Relaxed crystal structures

BaRh2Si2 (I4/mmm), relaxed in PBEsol:
{"group": "I4/mmm", "cell": {"a": 4.086, "c": 11.799}, "sites": [["Ba", "2a", 0, 0, 0], ["Rh", "4d", 0, 0.5, 0.25], ["Si", "4e", 0, 0, 0.3491]]}

RaRh2Si2 (I4/mmm), relaxed in r2SCAN:
{"group": "I4/mmm", "cell": {"a": 4.115, "c": 12.819}, "sites": [["Ra", "2a", 0, 0, 0], ["Rh", "4d", 0, 0.5, 0.25], ["Si", "4e", 0, 0, 0.3395]]}

CsRh2Si2 (I4/mmm), relaxed in r2SCAN:
{"group": "I4/mmm", "cell": {"a": 4.098, "c": 14.506}, "sites": [["Cs", "2a", 0, 0, 0], ["Rh", "4d", 0, 0.5, 0.25], ["Si", "4e", 0, 0, 0.3266]]}

NaRh2Si2 (I4/mmm), relaxed in r2SCAN:
{"group": "I4/mmm", "cell": {"a": 4.062, "c": 9.764}, "sites": [["Na", "2a", 0, 0, 0], ["Rh", "4d", 0, 0.5, 0.25], ["Si", "4e", 0, 0, 0.3731]]}

SrRh2Ga2 (I4/mmm), relaxed in PBE:
{"group": "I4/mmm", "cell": {"a": 4.395, "c": 10.225}, "sites": [["Sr", "2a", 0, 0, 0], ["Rh", "4d", 0, 0.5, 0.25], ["Ga", "4e", 0, 0, 0.3624]]}

MgRh2Si2 (I4/mmm), relaxed in PBE:
{"group": "I4/mmm", "cell": {"a": 4.054, "c": 9.65}, "sites": [["Mg", "2a", 0, 0, 0], ["Rh", "4d", 0, 0.5, 0.25], ["Si", "4e", 0, 0, 0.3783]]}

Rh2TlP2 (I4/mmm), relaxed in r2SCAN:
{"group": "I4/mmm", "cell": {"a": 3.895, "c": 13.179}, "sites": [["Tl", "2a", 0, 0, 0], ["Rh", "4d", 0, 0.5, 0.25], ["P", "4e", 0, 0, 0.3464]]}

BaRh2Al2 (I4/mmm), relaxed in PBE:
{"group": "I4/mmm", "cell": {"a": 4.459, "c": 10.7}, "sites": [["Ba", "2a", 0, 0, 0], ["Rh", "4d", 0, 0.5, 0.25], ["Al", "4e", 0, 0, 0.3501]]}

SrRh2B2 (I4/mmm), relaxed in PBE:
{"group": "I4/mmm", "cell": {"a": 3.904, "c": 10.65}, "sites": [["Sr", "2a", 0, 0, 0], ["Rh", "4d", 0, 0.5, 0.25], ["B", "4e", 0, 0, 0.3255]]}
